Relaxed surfaces of Y5Ge6 (Cmmm)

Miller indices refer to the conventional cell with roughly a = 4.0 Å, b = 29.2 Å, c = 4.3 Å. A slab's termination, or an adsorbate's site, needn't be the most stable one. Unless it was free, the lattice is the bulk crystal's, which may come from another functional.

A (131) slab (24 Ge and 20 Y atoms), relaxed in r2SCAN:
44
Lattice="5.8254 0 0 -1.7655 15.1466 0 0 0 24.7671" pbc="T T F"
Ge 0.853 5.409 7.598
Ge -0.676 11.015 7.715
Ge 5.516 1.248 7.839
Y 3.645 6.05 7.903
Y 2.202 11.615 7.98
Ge 5.064 3.613 8.243
Ge 2.045 14.639 8.301
Y 2.258 2.529 8.416
Y 0.705 8.347 8.52
Ge 3.633 9.031 8.454
Y -0.81 13.969 8.596
Ge 3.882 4.725 10.509
Ge 2.676 0.445 10.564
Y 0.922 5.254 10.589
Ge 2.316 10.313 10.591
Y -0.595 10.861 10.686
Y 5.399 1.666 10.993
Y 3.841 7.608 11.251
Ge 2.406 2.781 11.376
Ge 0.936 8.144 11.414
Y 2.346 13.218 11.363
Ge -0.581 13.654 11.447
Ge 1.11 4.001 13.32
Y 4.009 4.436 13.404
Ge -0.407 9.51 13.353
Ge 3.948 14.874 13.391
Y 2.513 10.046 13.517
Y 2.72 0.842 13.774
Y 1.124 6.793 14.081
Ge 5.444 2.063 14.203
Ge 4.038 7.342 14.177
Y -0.393 12.4 14.179
Ge 2.472 12.929 14.258
Y 1.339 3.685 16.171
Y -0.176 9.307 16.247
Ge 2.722 8.624 16.313
Y -1.729 15.126 16.351
Ge 4.309 3.016 16.466
Ge 1.291 14.041 16.524
Y 4.153 6.039 16.787
Ge 2.604 1.26 16.928
Y 2.709 11.605 16.864
Ge 1.205 6.639 17.053
Ge -0.324 12.245 17.169

A (111) slab (24 Ge and 20 Y atoms), relaxed in r2SCAN:
44
Lattice="5.8254 0 0 1.3533 14.5786 0 0 0 26.2879" pbc="T T F"
Ge 1.267 2.995 7.721
Y 4.039 3.715 7.923
Ge 4.182 6.68 8.035
Y 1.203 5.962 8.107
Ge 1.431 13.57 8.638
Ge 5.464 1.377 8.681
Y 2.648 0.367 9.01
Ge 2.69 8.265 9.378
Ge 5.575 11.89 9.383
Y 5.611 8.876 9.616
Y 2.72 11.355 9.801
Ge 4.261 2.83 10.723
Y 1.304 3.396 10.717
Y 4.25 5.782 10.909
Ge 1.356 6.354 10.975
Ge 4.472 13.272 11.415
Y 7.153 14.568 11.682
Ge 2.779 1.121 11.941
Ge 5.851 8.131 12.426
Y 2.948 8.654 12.448
Y 5.907 11.123 12.662
Ge 2.98 11.55 12.655
Ge 1.492 2.739 13.633
Y 4.391 3.166 13.626
Y 1.524 5.636 13.84
Ge 4.447 6.158 13.862
Ge 1.693 13.168 14.347
Y 4.498 14.3 14.606
Ge 5.825 1.017 14.873
Ge 3.116 7.936 15.313
Y 6.047 8.507 15.379
Y 3.168 10.893 15.57
Ge 6.037 11.459 15.565
Y 1.752 2.934 16.487
Y 4.686 5.413 16.672
Ge 4.722 2.399 16.905
Ge 1.782 6.024 16.91
Y 1.824 13.922 17.278
Ge 3.041 0.72 17.65
Ge 4.833 12.912 17.607
Y 3.27 8.327 18.181
Ge 6.116 7.609 18.252
Y 6.259 10.574 18.365
Ge 3.205 11.294 18.567

A (151) slab (48 Ge and 40 Y atoms), relaxed in r2SCAN:
88
Lattice="11.6509 0 0 0.9412 16.2229 0 0 0 25.7018" pbc="T T F"
Ge 10.161 2.998 7.718
Ge 4.164 3.166 7.699
Y 7.142 3.419 7.937
Y 11.62 0.287 8.049
Y 1.328 3.616 7.996
Ge 2.83 1.007 8.161
Ge 8.743 0.95 8.198
Ge 8.653 8.464 8.612
Ge 2.825 8.526 8.67
Y 10.033 5.736 8.99
Y 4.233 5.781 8.973
Ge 7.154 6.381 8.96
Y 5.718 9.036 8.999
Y 11.52 9.049 9.007
Ge 1.312 6.46 9.099
Ge 1.236 13.875 9.326
Ge 7.275 13.772 9.67
Ge 5.569 11.927 9.834
Ge 11.405 11.857 9.886
Y 8.532 11.246 9.989
Y 2.674 11.314 9.979
Ge 1.57 1.83 10.304
Ge 7.434 1.772 10.296
Y 4.045 15.006 10.342
Y 9.935 14.958 10.359
Y 4.463 2.295 10.457
Y 10.273 2.331 10.618
Ge 6.832 15.958 10.659
Ge 1.158 15.909 10.903
Ge 5.82 7.316 11.356
Ge 11.66 7.302 11.356
Y 7.35 4.51 11.504
Y 8.708 7.835 11.525
Y 1.534 4.535 11.568
Y 2.907 7.862 11.584
Ge 4.46 5.021 11.779
Ge 10.277 5.028 11.805
Ge 4.362 12.566 12.163
Ge 10.274 12.563 12.206
Y 5.827 10.039 12.537
Y 11.673 10.038 12.58
Ge 8.754 10.532 12.774
Ge 2.895 10.566 12.823
Y 7.156 13.627 12.845
Ge 4.696 0.454 12.879
Ge 10.487 0.488 12.928
Y 1.376 13.616 12.857
Y 7.569 0.982 13.121
Y 1.764 0.981 13.165
Ge 4.17 14.676 13.539
Ge 9.909 14.679 13.496
Ge 3.131 5.998 13.923
Ge 8.965 5.991 13.897
Y 4.684 3.157 14.118
Y 6.057 6.485 14.133
Y 10.534 3.185 14.176
Y 11.892 6.51 14.198
Ge 1.771 3.704 14.346
Ge 7.581 3.718 14.345
Ge 7.374 11.333 14.799
Ge 1.7 11.284 15.043
Y 8.969 8.688 15.084
Y 3.128 8.725 15.245
Y 10.247 12.285 15.342
Ge 6.021 9.19 15.398
Ge 11.807 9.248 15.406
Y 4.487 12.237 15.36
Y 5.858 15.929 15.723
Y 11.651 15.997 15.713
Ge 8.778 15.386 15.815
Ge 2.963 15.315 15.868
Ge 1.257 13.47 16.032
Ge 7.297 13.368 16.376
Ge 6.279 4.559 16.603
Y 1.873 1.983 16.703
Y 7.722 1.971 16.695
Ge 0.437 4.638 16.742
Y 3.358 5.239 16.728
Y 9.209 5.283 16.712
Ge 4.766 2.493 17.031
Ge 10.589 2.555 17.09
Ge 4.761 10.012 17.541
Ge 10.499 10.069 17.503
Y 6.262 7.404 17.706
Y 7.622 10.733 17.653
Y 0.449 7.601 17.765
Ge 3.427 7.853 18.003
Ge 9.081 8.021 17.984
